Relaxed structures: amorphous In37Hf25Ga20Zn18 oxide

A learned potential made each cell by melting and quenching, and DFT then relaxed it at 0 K.

A cell of the glass, with its volume free (Ga8Hf10In14O60Zn7), relaxed in r2SCAN+rVV10:
99
Lattice="10.7914 0 0 0 10.7914 0 0 0 10.7914" pbc="T T T"
Zn 3.011 6.713 0.093
Hf 8.666 10.588 0.334
Zn 0.095 4.554 0.388
O 9.634 6.092 0.424
O 4.94 2.77 0.459
O 6.814 9.715 0.73
Zn 4.778 0.921 0.783
Hf 3.136 3.63 0.759
O 6.856 6.559 0.757
Hf 5.984 4.579 0.955
O 9.412 8.627 0.958
O 1.861 5.257 1.12
O 1.29 8.318 1.073
Hf 0.723 1.401 1.269
O 10.666 3.158 1.736
Ga 8.468 7.071 1.709
O 3.779 7.666 1.811
O 9.905 0.272 1.989
Ga 0.064 9.379 2.124
O 2.541 2.249 2.155
O 1.685 10.541 2.182
O 4.227 4.633 2.28
O 4.637 10.543 2.268
O 6.64 3.567 2.559
In 6.364 9.514 2.843
In 2.758 6.107 2.922
Hf 3.173 9.276 2.905
O 8.831 5.747 3.045
O 7.766 8.081 3.203
In 10.209 4.283 3.424
O 7.593 0.185 3.658
O 10.428 8.789 3.789
Ga 3.031 1.879 3.895
In 7.425 2.18 3.878
Ga 5.314 4.267 3.89
O 6.016 6.004 3.87
O 0.963 5.526 4.102
O 2.264 7.893 4.111
O 4.875 8.774 4.343
O 9.321 2.747 4.381
Ga 7.79 6.605 4.375
O 3.094 0.094 4.521
O 4.631 2.573 4.476
Zn 9.121 10.11 4.585
O 3.613 5.268 4.79
O 1.782 2.691 5.003
Hf 0.439 7.442 5.058
O 10.62 0.333 5.314
O 6.769 3.648 5.314
In 4.856 6.927 5.419
O 9.343 6.93 5.557
Zn 4.684 10.185 5.638
Hf 2.008 4.517 5.833
In 1.69 10.65 6.014
In 10.369 2.185 6.095
O 6.89 6.661 6.139
O 6.02 0.555 6.205
O 0.024 4.153 6.36
O 8.239 9.712 6.382
O 0.936 8.774 6.526
In 5.289 2.495 6.616
Ga 6.97 4.859 6.736
O 1.378 6.362 6.651
In 8.313 7.861 7.247
O 3.351 9.753 7.203
O 5.261 4.474 7.266
O 3.962 6.939 7.281
O 1.17 1.251 7.585
Hf 7.395 0.217 7.717
O 9.231 1.422 7.781
O 2.454 4.085 7.79
O 8.32 4.691 7.925
Hf 2.304 7.873 7.88
O 3.881 1.685 7.961
O 6.868 2.177 8.057
In 0.038 5.293 8.085
Zn 4.076 5.293 8.477
In 10.6 10.701 8.52
Ga 2.275 2.397 8.562
O 9.696 7.021 8.59
Ga 4.157 10.754 8.588
O 6.905 7.386 8.791
O 5.887 10.148 8.779
O 1.112 9.177 9.143
O 8.701 9.917 9.146
Hf 8.405 2.884 9.177
O 1.548 6.498 9.312
O 10.247 3.85 9.482
In 8.08 5.985 9.722
O 3.716 8.188 9.729
In 5.795 8.453 10.148
O 3.514 0.15 10.306
In 10.786 7.686 10.31
O 1.883 2.559 10.372
O 7.332 4.143 10.375
O 4.272 5.146 10.427
O 10.7 0.525 10.472
O 8.035 1.551 10.594
Zn 2.383 9.481 10.69

A cell of the glass, with its volume free (Ga7Hf10In15O60Zn7), relaxed in r2SCAN+rVV10:
99
Lattice="10.7652 0 0 0 10.7652 0 0 0 10.7652" pbc="T T T"
O 10.244 0.71 0.007
O 5.843 5.559 0.01
Hf 1.446 3.982 0.246
O 3.781 7.867 0.216
O 1.86 9.696 0.177
O 9.756 8.559 0.319
O 8.41 6.071 0.543
Ga 5.528 7.331 0.66
O 0.572 5.86 0.764
Hf 8.47 1.223 0.853
In 5.355 1.748 0.879
In 2.177 7.053 1.079
In 3.775 9.832 1.116
O 8.467 3.12 1.265
Hf 0.229 10.096 1.316
In 7.086 4.786 1.518
Hf 9.762 6.96 1.625
O 2.977 3.608 1.661
O 6.838 0.472 1.759
O 0.47 3.045 1.846
O 5.551 8.782 1.891
O 3.739 0.96 2.187
O 5.761 3.294 2.157
O 0.694 8.255 2.309
O 5.541 6.287 2.431
O 9.178 10.46 2.379
O 1.067 0.491 2.65
Zn 4.27 4.636 2.722
In 7.325 9.407 2.838
Hf 2.065 2.232 2.869
O 2.896 6.275 2.912
In 9.602 3.559 2.99
O 8.489 7.563 3.111
O 3.317 9.201 3.239
O 10.352 5.604 3.284
O 7.797 4.678 3.527
Hf 4.684 7.641 3.636
Ga 1.41 5.627 3.914
Ga 3.961 0.19 3.987
Zn 1.525 8.708 4.082
Zn 9.348 0.386 4.173
O 8.589 2.211 4.231
O 5.602 1.037 4.341
In 6.518 2.943 4.27
O 1.592 3.819 4.26
O 6.068 8.878 4.448
O 4.84 4.267 4.549
O 2.678 1.427 4.705
Hf 8.736 6.089 4.704
O 1.445 7.001 5.077
O 10.577 0.921 5.511
O 4.372 6.986 5.53
O 8.14 10.12 5.583
O 3.842 10.064 5.729
O 7.034 6.335 5.757
O 9.451 4.592 5.93
O 9.503 7.578 5.878
O 1.113 9.368 5.903
In 6.057 10.593 5.921
Zn 10.028 2.763 5.976
Zn 2.346 3.603 6.029
Hf 1.768 0.484 6.319
Hf 5.375 5.18 6.3
O 6.455 3.416 6.545
Ga 0.459 7.619 6.582
In 7.675 8.114 6.745
Ga 4.149 8.451 6.659
O 1.2 2.437 7.011
In 9.298 0.133 7.132
O 3.525 4.599 7.105
O 0.64 5.836 7.353
O 5.826 8.902 7.359
O 6.334 0.781 7.698
O 9.041 2.137 7.768
O 2.956 0.264 7.984
O 2.965 7.972 7.952
O 0.387 0.095 8.067
In 9.645 4.951 8.089
O 5.562 5.846 8.217
In 2.455 5.982 8.211
Hf 7.039 2.601 8.342
O 8.365 9.516 8.404
O 8.563 6.838 8.451
O 0.292 8.172 8.466
In 1.843 9.5 8.898
In 0.306 1.935 9.011
O 7.808 4.362 9.003
Zn 3.684 1.533 9.2
In 6.374 10.019 9.237
Ga 9.425 8.275 9.312
Ga 7.067 6.137 9.402
O 0.003 3.921 9.547
O 5.201 2.79 9.581
Zn 4.616 4.63 9.564
O 7.402 1.223 9.986
O 2.11 2.283 10.092
O 2.826 5.278 10.116
O 6.637 8.052 10.09
O 4.738 0.126 10.347

A cell of the glass, with its volume free (Ga8Hf9In14O58Zn7), relaxed in r2SCAN+rVV10:
96
Lattice="10.7657 0 0 0 10.7657 0 0 0 10.7657" pbc="T T T"
O 6.187 4.569 0.044
O 2.923 3.497 0.231
O 10.625 5.004 0.329
O 6.463 9.576 0.258
O 2.835 0.591 0.397
Zn 0.997 3.553 0.454
Hf 0.778 0.489 0.596
O 5.439 1.45 0.697
Hf 4.485 10.266 0.797
O 0.885 7.765 0.875
O 9.811 10.131 0.953
O 9.014 7.533 1.142
Zn 2.702 7.138 1.199
In 6.515 3.154 1.568
O 6.002 7.047 1.617
In 3.403 2.157 1.797
In 9.423 5.543 1.846
O 1.147 2.203 1.912
O 3.647 8.787 1.856
In 7.447 8.625 1.986
Hf 10.726 8.692 2.385
O 1.251 10.28 2.415
O 4.719 3.751 2.547
O 6.979 10.514 2.623
O 9.793 3.671 2.841
O 7.526 4.887 2.758
O 2.547 5.989 2.824
O 4.153 0.386 2.886
Ga 6.178 6.064 3.145
O 7.243 2.26 3.362
O 10.207 6.666 3.465
O 9.081 9.115 3.532
Hf 2.888 9.604 3.591
Zn 8.569 0.285 3.701
Hf 0.531 2.722 3.768
O 2.758 2.508 3.885
Hf 3.453 4.517 3.869
O 1.378 8.277 3.921
In 5.9 0.684 4.113
Ga 8.265 3.632 4.057
Ga 1.182 6.425 4.144
O 6.988 7.467 4.15
O 10.223 1.085 4.177
O 1.353 4.531 4.435
O 4.89 5.865 4.436
O 4.374 8.899 4.776
In 8.988 7.555 4.97
O 2.255 10.75 5.279
O 9.402 3.996 5.43
O 7.569 0.412 5.521
Hf 5.52 7.618 5.618
In 0.251 0.1 5.802
O 5.059 1.519 5.803
O 6.718 4.234 5.833
Hf 3.081 1.723 5.905
O 1.092 2.434 5.937
O 3.485 3.925 5.96
O 0.986 6.347 6.062
O 10.029 8.969 6.188
Hf 1.249 4.407 6.589
O 8.258 6.509 6.603
Ga 5.132 4.551 6.692
Ga 8.321 4.538 6.833
Zn 6.639 1.647 6.943
O 6.523 8.772 6.867
O 4.709 6.362 7.038
Zn 0.543 7.863 7.219
In 8.309 10.045 7.15
O 9.969 0.523 7.491
O 7.926 2.822 7.838
O 2.28 8.397 7.826
O 2.941 1.409 7.919
O 10.513 4.054 7.851
O 2.394 4.766 8.248
O 5.329 3.589 8.324
Ga 8.173 7.021 8.431
O 6.895 0.343 8.54
In 9.814 2.22 8.549
In 3.204 6.716 8.497
O 10.222 7.06 8.697
O 8.208 5.129 8.769
Zn 2.541 10.165 8.76
O 8.41 8.852 8.926
In 6.056 9.123 8.914
In 3.443 3.048 9.124
Ga 7.012 3.75 9.331
Zn 10.263 5.256 9.312
O 6.418 7.092 9.274
O 4.203 9.662 9.632
O 0.869 10.076 9.719
O 0.16 2.053 10.211
In 10.218 8.56 10.173
O 3.799 6.56 10.451
In 7.312 0.649 10.62
O 7.908 2.592 10.635
Ga 5.606 6.305 10.727

A cell of the glass, with its volume free (Ga8Hf10In14O60Zn7), relaxed in r2SCAN+rVV10:
99
Lattice="10.8061 0 0 0 10.8061 0 0 0 10.8061" pbc="T T T"
Zn 4.503 2.114 0.027
O 2.15 8.592 0.049
O 5.467 0.408 0.214
O 2.673 2.742 0.2
In 9.875 2.813 0.333
O 3.649 6.121 0.42
Zn 6.215 8.551 0.504
O 10.233 9.272 0.511
O 7.773 9.817 0.539
In 1.843 4.889 0.64
O 5.825 3.296 0.913
O 2.955 0.234 1.125
O 7.965 1.978 1.084
O 8.787 4.49 1.167
Ga 6.94 0.513 1.329
Zn 4.709 4.804 1.374
O 9.186 7 1.37
In 1.09 10.025 1.413
O 0.585 3.521 1.618
Ga 2.941 7.509 1.672
O 4.697 8.43 1.731
Ga 8.844 8.746 1.759
O 1.48 6.336 2.125
Hf 2.054 2.2 2.257
O 6.212 5.455 2.38
Hf 7.392 3.601 2.487
O 3.204 4.029 2.57
O 0.645 0.791 2.678
Zn 9.646 5.688 2.659
O 7.232 8.248 2.807
In 4.281 10.345 2.752
O 2.308 9.016 2.85
O 6.342 0.171 3.034
O 9.048 10.003 3.207
O 3.615 1.426 3.348
O 9.022 2.431 3.296
Hf 5.631 7.072 3.316
O 3.618 6.703 3.495
Ga 9.858 0.812 3.602
Hf 1.961 5.283 3.837
O 8.275 4.861 3.898
Ga 7.327 9.692 4.016
O 1.353 3.095 4.18
O 6.356 3.311 4.248
O 10.71 5.362 4.226
In 4.405 2.975 4.428
O 4.795 9.028 4.387
Hf 2.777 8.463 4.816
In 10.02 3.387 4.881
O 5.995 6.318 5.11
O 1.557 6.942 5.053
O 10.188 1.081 5.37
O 3.257 4.557 5.352
Hf 7.324 4.757 5.678
O 7.199 9.162 5.727
O 2.031 10.009 5.797
Hf 10.623 6.575 6.085
In 1.872 2.837 6.229
O 9.983 8.51 6.165
O 3.862 1.982 6.252
O 8.604 3.378 6.427
O 8.636 6.164 6.426
O 3.794 7.873 6.449
Ga 5.453 8.795 6.36
In 4.414 5.913 6.49
O 0.507 4.462 6.621
In 0.104 10.366 6.58
O 5.692 4.241 6.931
Zn 3.204 0.155 7.039
O 5.039 10.415 7.126
O 1.171 1.275 7.44
In 8.17 8.096 7.4
Ga 4.582 2.988 7.698
O 0.84 6.961 7.746
O 6.112 7.496 7.669
Zn 9.33 3.27 8.174
O 2.778 3.253 8.286
In 1.511 5.079 8.427
O 3.572 5.73 8.393
O 10.717 9.826 8.647
O 7.853 9.961 8.562
In 5.968 10.769 8.889
O 5.551 2.13 9.015
O 3.053 0.33 9.111
O 9.114 7.419 9.245
O 0.21 3.338 9.294
O 8.762 1.676 9.432
Hf 1.6 1.78 9.374
O 8.152 4.39 9.371
In 4.855 6.931 9.383
In 0.385 7.91 9.591
O 4.904 8.995 9.797
Hf 9.309 10.571 9.828
Zn 7.092 2.919 10.056
O 0.589 5.88 10.171
Ga 3.453 9.936 10.446
Hf 8.405 6.03 10.491
O 6.571 6.754 10.591
O 0.25 0.951 10.681

A cell of the glass, with its volume free (Ga8Hf10In14O60Zn7), relaxed in r2SCAN+rVV10:
99
Lattice="10.736 0 0 0 10.736 0 0 0 10.736" pbc="T T T"
O 3.199 7.352 0.197
O 1.215 1.877 0.381
Ga 9.808 5.827 0.447
Hf 7.509 8.154 0.39
Zn 0.5 8.38 0.409
O 8.754 1.8 0.878
O 10.203 4.028 0.852
O 0.542 10.234 0.874
O 3.479 10.316 0.867
O 5.698 1.492 0.964
O 5.807 6.92 0.991
O 6.107 9.599 1.205
In 1.579 3.756 1.351
O 8.248 6.361 1.373
O 7.268 3.869 1.645
O 0.093 6.937 1.604
In 4.315 8.417 1.68
O 4.733 4.626 1.831
O 8.508 9.067 1.985
Zn 9.776 10.59 2.013
In 2.012 0.476 2.102
Ga 6.439 5.517 2.091
In 4.813 2.629 2.46
O 2.697 2.418 2.701
Hf 8.705 2.878 2.75
Zn 1.592 6.875 2.875
O 1.837 5.005 2.954
O 2.675 8.432 2.972
In 6.893 10.202 3.097
O 8.543 0.874 3.227
In 9.194 7.313 3.196
O 0.595 0.137 3.528
O 5.588 1.022 3.62
O 10.403 3.087 3.607
O 5.357 8.808 3.666
O 6.518 6.161 3.868
O 9.07 5.465 4.202
O 0.285 7.775 4.331
O 7.406 3.242 4.417
Hf 2.566 3.882 4.459
O 8.015 8.735 4.463
O 4.458 3.341 4.592
Zn 3.615 8.559 4.626
Ga 0.711 9.574 4.754
Ga 6.28 7.738 4.933
Zn 9.142 0.849 5.03
Ga 7.396 5.032 5.13
Hf 5.869 1.965 5.366
O 2.684 5.719 5.388
In 10.128 4.056 5.482
O 1.356 3.017 5.729
O 7.318 0.636 5.882
O 2.158 9.111 5.87
O 10.156 10.172 5.94
O 4.646 7.67 5.971
In 1.128 7.115 6.199
Ga 8.603 8.889 6.263
O 4.387 0.98 6.367
O 5.886 5.065 6.377
O 9.419 2.193 6.464
O 7.256 7.564 6.528
O 8.504 4.873 6.74
Hf 4.161 5.912 6.849
O 0.28 5.351 6.939
Zn 3.356 10.221 7.037
In 0.541 1.673 7.144
O 9.987 7.806 7.197
O 6.324 2.568 7.369
O 3.278 4.176 7.716
Hf 7.957 1.196 7.788
O 8.257 9.915 7.782
O 2.131 0.783 7.891
Ga 9.395 6.143 7.944
O 2.352 6.767 7.931
In 4.135 2.317 7.988
In 6.963 4.491 8.169
Zn 6.457 7.615 8.258
O 0.549 3.169 8.7
Hf 1.52 4.876 8.65
O 4.774 6.583 8.705
In 10.075 9.389 8.71
O 3.932 9.575 8.839
O 9.988 0.787 8.884
O 7.828 6.245 9.035
O 8.397 2.986 9.181
Ga 3.068 7.974 9.199
O 1.333 8.981 9.383
O 6.791 0.929 9.453
O 10.565 5.857 9.479
O 6.415 8.913 9.627
O 3.974 1.375 9.741
O 5.743 4 9.831
In 2.158 0.207 9.907
Hf 10.142 2.362 10.203
O 9.34 8.308 10.289
Hf 5.296 10.586 10.283
O 2.445 4.679 10.425
In 4.414 5.53 10.618
Hf 6.964 2.624 10.714

A cell of the glass, with its volume free (Ga8Hf10In16O63Zn7), relaxed in r2SCAN+rVV10:
104
Lattice="10.9651 0 0 0 10.9651 0 0 0 10.9651" pbc="T T T"
O 7.988 4.244 0.042
O 5.114 4.662 0.105
Hf 4.791 6.639 0.094
O 4.55 8.639 0.119
O 8.754 1.759 0.443
Hf 9.582 5.481 0.65
O 0.646 0.918 0.744
In 1.182 3.024 0.663
In 10.632 8.412 1.066
O 5.985 2.474 1.208
In 2.805 0.548 1.286
O 0.344 6.302 1.264
O 7.191 10.589 1.322
Zn 5.669 9.421 1.413
O 8.824 7.19 1.484
O 1.91 8.421 1.455
O 2.534 4.381 1.633
Ga 2.145 6.309 1.675
Hf 7.855 2.915 1.9
Hf 4.64 3.979 1.911
O 4.257 6.27 2.092
O 4.51 10.694 2.199
O 9.24 4.39 2.333
Zn 7.186 6.539 2.34
O 9.964 9.72 2.558
O 3.732 2.188 2.693
O 0.636 2.712 2.745
O 6.525 4.735 2.69
Ga 8.138 9.728 2.652
In 10.818 0.7 2.812
O 8.967 1.651 3.043
O 6.784 8.377 2.966
O 1.789 10.914 3.082
Ga 5.126 1.069 3.313
In 2.358 8.993 3.477
O 6.579 2.204 3.606
O 2.064 6.77 3.661
Zn 10.33 3.913 3.803
In 2.324 3.247 3.885
O 4.153 4.372 4.034
O 4.328 8.406 4.029
O 7.454 10.599 4.155
Hf 4.082 6.408 4.329
Zn 6.122 4.294 4.697
O 0.936 4.515 4.82
Hf 8.062 1.479 4.905
Hf 5.995 9.317 4.852
O 4.928 0.199 4.982
O 0.055 8.081 4.982
O 10.167 0.45 5.173
O 9.472 2.986 5.314
O 5.794 6.239 5.372
O 2.041 2.057 5.531
Hf 0.86 6.311 5.573
O 2.291 9.668 5.568
Zn 9.179 7.62 5.705
O 9.762 5.828 5.798
O 6.926 3.116 5.981
O 7.614 8.564 5.989
O 2.938 6.552 6.099
In 0.246 9.855 6.081
In 3.181 0.509 6.205
In 0.153 2.014 6.366
O 7.6 0.59 6.736
Zn 3.335 8.51 6.676
O 5.17 8.902 6.659
In 8.651 4.317 6.815
In 6.329 7.278 7.34
O 1.022 0.313 7.463
O 10.025 8.744 7.494
In 6.247 1.856 7.693
O 4.13 1.345 7.801
O 10.352 3.325 7.812
O 0.798 6.274 7.795
In 8.321 9.993 7.831
O 7.493 5.676 7.945
O 2.696 4.145 8.274
In 3.047 6.123 8.317
O 7.749 3.214 8.538
O 2.812 8.211 8.463
Zn 0.817 4.232 8.726
Ga 10.767 7.555 8.75
O 7.229 8.578 8.811
O 5.08 6.239 8.909
Ga 3.293 2.544 9.037
O 9.492 0.465 9.154
O 5.317 3.111 9.157
O 1.434 2.296 9.529
Hf 6.619 4.703 9.547
In 0.672 0.262 9.584
In 9.376 2.621 9.623
O 6.64 0.65 9.678
O 9.525 6.703 9.838
O 0.545 8.73 10.021
Ga 8.071 7.86 10.291
O 2.592 10.642 10.312
Hf 2.612 8.696 10.377
O 10.742 4.117 10.506
Ga 5.501 1.772 10.578
O 2.779 6.539 10.629
Ga 8.174 0.09 10.748
O 9.009 9.36 10.804
O 3.684 2.061 10.898
O 6.807 6.656 10.902
